Relaxed structures from a DFT study of a Si dangling bond (backed by one Ge, one O and one Si) near the interface of HfO2/SiO2 on Si0.5Ge0.5(001) strained to Si

They can include metastable forms and reference structures, such as a clean host or a free molecule. Learned potentials proposed many of the starting structures, and made any amorphous part.

A periodic cell (Ge80H7Hf66O260Si164, charge -1), relaxed in HSE06:
577
Lattice="10.8885 10.8885 0 -10.8885 10.8885 0 1.0953 -0.3708 38.3968" pbc="T T T"
O -8.037 13.614 0.012
O 2.836 13.623 0.018
O -2.573 8.103 0.066
O -2.562 18.979 0.069
Si 1.969 7.056 0.232
Si -1.422 9.246 0.16
Si -6.859 9.427 0.244
Si -6.864 14.738 0.177
Si 4.025 14.722 0.175
Si -1.439 20.141 0.154
Si 1.599 1.724 0.28
Si 1.626 12.561 0.291
Si 1.966 17.933 0.254
Si -3.673 6.952 0.359
Si -3.724 17.878 0.371
Si -1.785 3.599 0.458
Si -3.413 12.683 0.451
Si 7.473 12.677 0.451
Si -1.785 14.494 0.461
Ge 5.498 8.329 1.406
Si 2.926 10.882 1.4
Si 0.197 18.982 1.449
Si 0.211 8.09 1.454
Ge -5.289 8.212 1.538
Si -8.06 10.969 1.511
Si 3.021 5.49 1.577
Si -2.419 10.913 1.578
Si 8.456 10.906 1.584
Si -5.249 13.629 1.559
Si 5.632 13.613 1.559
Si 3.011 16.353 1.581
Ge 0.069 2.789 1.678
Si -2.582 5.395 1.698
Ge 0.074 13.655 1.658
Si -2.606 16.297 1.681
Ge 1.574 9.525 2.843
Si -1.128 6.781 2.938
Ge -9.358 9.503 2.89
Ge 6.97 9.557 2.91
Si 4.223 12.223 2.879
Si -6.641 12.26 2.916
Si -1.139 17.66 2.933
Ge 1.55 4.193 2.974
Ge -6.585 6.826 3.025
Ge 4.341 6.877 2.972
Ge -3.88 9.586 2.952
Ge 1.534 15.059 2.977
Ge -1.147 1.306 3.101
Ge -3.975 4.075 3.066
Ge -1.14 12.197 3.107
Ge -3.968 14.973 3.074
Si -2.507 8.152 4.303
Si 2.92 8.213 4.331
Si -5.313 10.904 4.347
Si 5.572 10.897 4.322
Si -7.981 13.625 4.308
Si 2.914 13.604 4.289
Si -2.523 19.046 4.279
Si -2.54 2.723 4.417
Si 0.161 5.479 4.409
Si -7.976 8.212 4.361
Ge 0.27 10.814 4.423
Si -2.538 13.612 4.417
Si 0.156 16.363 4.402
Ge -5.269 5.473 4.495
Ge 5.609 5.5 4.468
Ge -10.642 10.829 4.451
Ge 1.573 6.839 5.743
Ge 6.965 12.223 5.746
Ge 1.605 1.396 5.804
Si -1.176 4.088 5.784
Ge 4.185 4.098 5.786
Ge -3.834 6.859 5.825
Ge 7.054 6.859 5.815
Si -6.625 9.544 5.772
Ge -1.209 9.502 5.777
Si 4.263 9.542 5.755
Ge 9.659 9.491 5.777
Ge -3.914 12.233 5.76
Ge 1.604 12.279 5.793
Si -1.177 14.976 5.787
Ge 4.174 14.965 5.789
Ge 1.56 17.716 5.754
Si 0.159 2.726 7.182
Si -2.5 5.436 7.199
Si 2.892 5.496 7.192
Si -5.282 8.191 7.187
Ge 0.184 8.155 7.201
Si 5.605 8.193 7.176
Si -7.942 10.897 7.195
Si -2.536 10.901 7.169
Si 2.949 10.893 7.184
Si 8.345 10.903 7.166
Ge -5.28 13.625 7.173
Si 0.163 13.61 7.175
Ge 5.611 13.615 7.171
Si -2.503 16.327 7.194
Si 2.893 16.378 7.193
Ge 0.175 19.045 7.203
Ge -3.9 4.098 8.598
Ge 1.547 4.105 8.565
Si -6.623 6.811 8.574
Ge -1.194 6.804 8.639
Si 4.269 6.814 8.57
Ge -9.329 9.549 8.599
Ge -3.872 9.533 8.577
Ge 7.012 9.532 8.574
Ge 1.563 9.551 8.597
Si -1.198 12.249 8.558
Si 9.687 12.247 8.557
Ge -6.626 12.272 8.625
Ge 4.26 12.265 8.622
Ge -3.898 14.991 8.6
Ge 1.545 14.988 8.565
Ge -1.199 17.69 8.64
Si 2.937 2.807 9.99
Si 5.588 5.454 9.984
Si -7.945 8.168 9.974
Si -2.536 8.195 10.029
Si 2.945 8.168 9.972
Si 8.35 8.196 10.028
Ge -5.214 10.912 10.028
Si 0.11 10.872 9.953
Ge 5.674 10.911 10.027
Si 10.995 10.873 9.954
Si -2.547 13.581 9.971
Si 8.341 13.58 9.972
Si 2.938 13.692 9.988
Ge 0.189 16.323 10.049
Si 5.589 16.34 9.984
Ge 0.189 5.435 10.051
Ge 1.541 1.366 11.228
Ge 1.542 12.253 11.228
Ge -1.267 4.069 11.404
Si 4.291 4.119 11.437
Ge -3.923 6.804 11.378
Ge 6.965 6.806 11.378
Ge 1.589 6.85 11.424
Ge -6.59 9.515 11.402
Si -1.208 9.545 11.432
Ge 4.298 9.515 11.403
Si 9.679 9.545 11.432
Ge -1.266 14.958 11.404
Si 4.291 15.006 11.436
Ge 1.587 17.737 11.424
Ge -3.856 12.274 11.498
Ge 7.031 12.272 11.498
Si -7.97 10.974 12.639
Si 2.919 10.973 12.639
Ge 0.156 2.635 12.697
Ge 0.156 13.523 12.696
Si -2.595 5.468 12.81
Si 2.974 5.51 12.821
Si 0.158 8.19 12.793
Si -2.595 16.358 12.81
Si 2.974 16.397 12.82
Si 0.158 19.079 12.792
Ge -5.22 8.169 12.901
Ge 5.668 8.17 12.903
Si -2.55 10.833 12.913
Si 8.338 10.833 12.914
Si -5.274 13.639 12.867
Si 5.614 13.638 12.867
Ge 1.548 4.072 14.008
Ge -9.28 9.605 14.03
Ge 1.609 9.605 14.03
Ge 1.548 14.96 14.008
Si -6.651 12.207 14.142
Si 4.237 12.207 14.142
Si -1.204 6.823 14.15
Si -1.204 17.712 14.151
Ge -1.142 12.173 14.252
Ge 9.746 12.173 14.252
Ge -3.931 15.014 14.3
Ge 6.957 15.012 14.301
Ge 4.206 6.884 14.377
Ge 4.206 17.772 14.376
Ge -3.859 9.514 14.468
Ge 7.029 9.514 14.469
Si -0.004 5.221 15.331
Si -0.003 16.109 15.331
Si 2.634 2.509 15.369
Si 2.634 13.397 15.368
Si 0.549 0.193 15.513
Si -2.195 2.981 15.481
Si -7.625 8.798 15.518
Si 3.263 8.798 15.519
Si -5.833 10.447 15.494
Si 5.055 10.448 15.495
Si 0.549 11.081 15.513
Si -2.195 13.87 15.481
Si -5.04 5.774 15.652
Si 5.849 5.774 15.653
Si -2.628 7.827 15.768
Si 8.26 7.827 15.768
O 1.564 1.402 15.917
O -1.086 4.113 15.933
O 1.564 12.291 15.917
O -1.085 15.001 15.933
O -3.826 6.772 16.087
O 7.063 6.772 16.088
H 0.741 5.867 16.433
H 0.742 16.754 16.433
O 3.091 3.294 16.718
O 3.09 14.184 16.718
O -2.734 13.119 16.825
O 8.156 13.118 16.826
O 0.332 10.278 16.927
H -5.589 10.923 16.886
H 5.299 10.923 16.888
O 0.332 21.166 16.927
O 2.51 8.693 17.002
O 2.511 19.582 17.002
O 5.146 5.403 17.071
O 5.146 16.293 17.071
O -1.931 8.061 17.247
O -1.932 18.952 17.248
Si 1.31 9.376 17.872
Si 1.31 20.264 17.872
Si 2.611 3.369 18.26
O -0.818 5.912 18.333
Si -3.008 13.614 18.336
Si 7.88 13.614 18.336
Si 2.611 14.258 18.26
O -4.398 14.437 18.281
O 6.491 14.438 18.278
O -0.82 16.801 18.331
O 1.093 3.979 18.377
O 1.094 14.868 18.378
Si 5.327 4.647 18.472
Si -1.065 7.501 18.509
O 0.369 8.245 18.541
Si 5.327 15.536 18.471
Si -1.065 18.39 18.509
O 0.369 19.132 18.54
O -1.635 3.475 18.805
O -1.635 14.363 18.804
O -8.204 12.781 18.886
O 2.684 12.781 18.885
O 3.836 4.199 18.954
Si -0.355 4.488 18.965
O -8.899 10.253 19.048
O 1.99 10.254 19.048
O 3.836 15.088 18.953
Si -0.355 15.377 18.965
O -3.384 12.381 19.283
O 7.502 12.383 19.285
O -4.948 5.581 19.643
O 5.941 5.582 19.643
O -1.842 7.758 19.941
Si -8.799 11.653 19.857
Si 2.09 11.653 19.857
O -1.841 18.646 19.941
O 0.588 1.276 20.227
O 0.588 12.164 20.227
O -4.195 10.08 20.304
O 6.693 10.08 20.305
O -0.136 4.711 20.539
O -0.138 15.601 20.538
Si -3.328 11.438 20.578
Si 7.56 11.439 20.58
O -1.736 11.148 20.782
O 9.152 11.149 20.782
Si -4.484 5.194 21.146
Si -4.483 16.083 21.146
O -7.928 11.497 21.201
O 2.961 11.498 21.201
Si -0.475 1.036 21.391
O -3.04 4.54 21.412
Si -0.475 11.925 21.391
O -3.04 15.429 21.412
Si -1.66 7.993 21.54
Si -1.66 18.881 21.54
Hf -4.862 8.803 21.63
Hf 6.027 8.804 21.631
O -4.484 6.666 21.844
O 6.404 6.667 21.844
O -5.583 15.055 21.783
O 5.305 15.054 21.783
O -0.496 8.945 21.934
O -0.495 19.834 21.933
O 3.28 5.773 22.004
O -3.792 12.105 21.964
O 7.096 12.105 21.966
O 3.281 16.661 22.004
O -0.832 2.419 22.234
Hf -1.146 4.471 22.152
O -6.707 8.241 22.208
O 4.181 8.241 22.205
O -0.831 13.308 22.234
Hf -1.146 15.36 22.152
O -1.546 6.579 22.385
O -3.003 8.565 22.361
O 7.886 8.565 22.362
O -1.546 17.468 22.386
O 2.876 3.164 22.515
Si 3.913 4.383 22.536
O 1.588 7.714 22.484
O 2.876 14.053 22.515
Si 3.913 15.271 22.536
O 1.588 18.602 22.483
O 0.175 0.283 22.67
Si 3.048 7.203 22.703
O 0.175 11.172 22.671
Si 3.048 18.091 22.704
O -5.443 10.268 22.908
O 5.445 10.267 22.91
Hf -7.724 11.937 23.115
Hf 3.164 11.938 23.115
O 0.416 4.815 23.478
Hf 0.726 9.244 23.459
O 0.416 15.704 23.479
Hf 0.726 20.132 23.458
O -8.267 9.969 23.612
O 2.622 9.97 23.612
Hf -3.277 6.647 23.656
Hf -3.277 17.536 23.657
Hf -4.281 11.748 23.856
Hf 6.607 11.748 23.858
O -5.968 12.839 23.906
O 4.92 12.838 23.907
O 1.608 1.829 24.052
O 1.608 12.717 24.053
O 3.867 4.618 24.187
O -4.388 5.024 24.156
O 3.866 15.507 24.187
O -4.388 15.912 24.157
Hf -0.426 1.551 24.287
O -2.005 4.878 24.273
Hf -0.426 12.44 24.288
O -2.456 12.883 24.334
O 8.432 12.883 24.334
O -2.005 15.767 24.274
O 3.382 7.228 24.375
O -4.976 7.623 24.376
O 5.912 7.624 24.376
O 3.382 18.115 24.375
Hf 1.869 3.84 24.509
Hf -6.415 9.207 24.458
Hf 4.473 9.208 24.46
Hf 1.869 14.728 24.51
O 0.603 7.838 24.991
O 0.603 18.726 24.99
Hf -0.434 6.042 25.062
O -2.128 7.452 25.112
O -0.221 10.619 25.067
O 10.666 10.618 25.066
Hf -0.434 16.93 25.064
O -2.128 18.34 25.114
O -4.64 10.168 25.225
O 6.249 10.168 25.227
Hf 5.074 5.933 25.322
Hf -3.361 14.508 25.346
Hf 7.526 14.508 25.346
Hf 5.074 16.821 25.322
O -7.148 11.231 25.393
O 3.74 11.23 25.396
O 0.144 3.076 25.59
O 0.144 13.965 25.591
O 1.406 5.495 25.785
O 1.406 16.383 25.786
O -4.285 12.577 25.858
O 6.603 12.578 25.859
Hf -6.321 13.088 26.041
Hf 4.567 13.087 26.043
O 2.743 3.013 26.22
O 2.743 13.902 26.221
Hf 2.186 7.327 26.341
O -5.275 14.907 26.259
O 5.614 14.908 26.26
Hf 2.187 18.215 26.342
O -7.149 8.786 26.356
O 3.739 8.786 26.358
O -4.158 6.277 26.658
O 6.73 6.277 26.659
O 3.785 6.039 26.836
O 3.785 16.927 26.837
O -1.07 6.006 26.936
O -2.251 9.776 26.852
O 8.637 9.775 26.853
O -1.071 16.894 26.938
Hf -2.555 7.589 27.115
Hf 8.332 7.589 27.117
Hf -0.331 10.434 27.123
Hf 10.557 10.433 27.121
Hf -4.035 10.652 27.088
Hf 6.853 10.65 27.091
O 1.487 0.779 27.181
O -2.872 3.764 27.238
O 1.312 9.128 27.204
Hf -7.84 10.479 27.243
Hf 3.049 10.478 27.248
O 1.488 11.668 27.185
O -2.872 14.651 27.239
O 1.312 20.016 27.202
O -0.929 1.462 27.371
O -0.929 12.351 27.372
Hf 0.968 2.717 27.494
Hf 0.968 13.605 27.495
O -6.164 11.79 27.674
O 4.725 11.79 27.676
O -4.352 8.829 27.89
O 6.535 8.829 27.894
Hf -4.345 4.925 28.229
Hf -4.345 15.814 28.23
O 1.976 6.91 28.395
O -0.883 7.942 28.35
O 1.977 17.799 28.396
O -0.883 18.83 28.352
O -0.471 3.921 28.528
O -3.595 12.036 28.511
O 7.293 12.037 28.512
O -0.471 14.81 28.531
O 2.275 3.793 28.644
O 2.274 14.681 28.647
Hf -1.983 13.393 28.713
Hf 8.905 13.394 28.71
Hf 3.41 5.477 28.821
O -5.946 14.572 28.794
O 4.942 14.573 28.794
Hf 3.41 16.363 28.823
O -2.832 6.183 28.874
O -2.832 17.07 28.875
Hf -0.9 5.864 29.081
Hf -0.901 16.752 29.082
O -5.638 6.402 29.173
O 5.25 6.402 29.173
O -8.086 9.727 29.203
O 2.804 9.726 29.207
O -0.234 10.335 29.199
O 10.655 10.334 29.197
Hf 0.863 8.516 29.31
Hf 0.863 19.404 29.309
Hf -5.258 12.778 29.536
Hf 5.629 12.777 29.538
O 0.958 1.874 29.678
Hf -5.087 8.34 29.721
Hf 5.798 8.34 29.728
O 0.954 12.763 29.682
O -3.556 14.362 29.739
O 7.332 14.363 29.738
O -5.448 10.492 29.976
O 5.44 10.494 29.98
O -7.125 12.403 30.221
O 3.762 12.404 30.221
O 0.212 6.94 30.437
O 0.212 17.827 30.437
Hf 2.39 2.978 30.529
Hf 2.388 13.865 30.532
O -1.586 12.765 30.596
O 9.306 12.767 30.592
O 2.929 5.111 30.699
O -3.477 8.218 30.703
O 7.409 8.212 30.705
O 2.929 15.999 30.702
Hf -7.243 10.375 30.852
Hf 3.646 10.374 30.86
Hf 0.038 11.379 30.915
Hf 10.928 11.379 30.911
O -1.311 4.656 31.076
O -1.313 15.543 31.083
O -6.443 8.489 31.219
O 4.448 8.492 31.229
O 0.928 9.362 31.215
O 0.931 20.249 31.213
O -5.002 13.391 31.572
O 5.884 13.396 31.572
Hf -2.926 14.136 31.735
Hf 7.964 14.134 31.732
O 1.979 0.85 31.922
O 1.977 11.738 31.925
O 1.098 3.692 31.982
O 1.096 14.58 31.986
Si -0.27 4.498 32.291
Si -3.138 8.408 32.269
Si 7.748 8.405 32.272
Si -0.273 15.385 32.298
O 3.545 3.393 32.383
O -3.778 4.927 32.418
O 3.54 14.279 32.386
O -3.786 15.813 32.418
O -1.68 7.845 32.52
Hf 0.31 7.869 32.483
O -1.681 18.731 32.519
Hf 0.306 18.757 32.482
O 2.437 7.221 32.589
O -3.385 9.952 32.646
O 7.505 9.951 32.642
O -0.977 10.989 32.604
O 9.913 10.989 32.598
O 2.433 18.106 32.586
Hf 2.556 5.195 32.788
Si -6.027 13.492 32.843
Si 4.859 13.492 32.844
Hf 2.55 16.079 32.789
O 0.389 5.814 32.936
O 7.846 12.59 32.944
O 0.389 16.702 32.941
O -7.642 9.844 33.019
O 3.24 9.843 33.025
O -3.044 12.593 32.953
O -4.344 7.591 33.084
O 6.545 7.59 33.088
O -6.607 12.009 33.194
O 4.281 12.006 33.188
O 4.766 5.959 33.276
Hf -6.796 7.956 33.291
Hf 4.091 7.961 33.315
Si -2.445 11.137 33.255
Si 8.446 11.135 33.252
Si -8.114 11.365 33.314
Si 2.772 11.365 33.319
O 4.767 16.846 33.267
O -1.078 3.58 33.391
Si -4.474 5.942 33.426
Si 6.415 5.942 33.432
O -1.077 14.468 33.4
O -5.435 14.2 34.182
O 5.451 14.201 34.182
O 0.318 8.712 34.272
O 0.319 19.605 34.269
O 1.948 0.78 34.626
O 1.945 11.671 34.628
O 2.465 5.195 34.74
O 2.481 16.103 34.743
O -3.675 5.845 34.84
O -3.667 16.727 34.84
O -2.598 10.955 34.874
O 8.301 10.956 34.869
Si -0.873 3.423 35.058
O 3.434 7.598 35.144
Si -0.868 14.314 35.068
O 3.457 18.511 35.142
O 0.649 2.869 35.408
O 0.652 13.757 35.416
O -1.225 4.904 35.581
O -1.604 7.455 35.579
O -2.069 13.386 35.576
O 8.819 13.386 35.57
O -1.222 15.793 35.59
O -1.595 18.339 35.577
O 3.511 2.522 35.653
Si -0.109 8.127 35.708
O 3.512 13.409 35.653
Si -5.753 13.674 35.712
Si 5.136 13.669 35.713
Si -0.109 19.021 35.706
Si 1.984 1.939 35.771
Si -2.37 6.047 35.801
Si 2.463 6.436 35.775
O -4.665 12.451 35.825
O 6.232 12.457 35.821
Si 1.987 12.821 35.784
Si -2.37 16.937 35.812
Si 2.481 17.35 35.768
Si -3.054 12.129 35.887
Si 7.836 12.122 35.885
O 0.956 6.964 36.043
O 0.975 17.873 36.042
O -0.048 9.192 36.959
O -5.425 14.66 36.965
O 5.462 14.659 36.967
O -0.051 20.088 36.956
O 1.905 1.226 37.218
O 2.87 5.856 37.232
O 1.911 12.105 37.225
O 2.895 16.782 37.23
O -2.976 5.951 37.3
O -2.976 16.842 37.305
H -5.168 9.607 37.394
O -2.74 11.676 37.389
O 8.17 11.681 37.384
H -0.235 3.649 37.516
H -0.244 14.531 37.511
O -6.884 7.94 38.228
O 3.954 7.956 38.201
Si 5.168 9.137 38.17
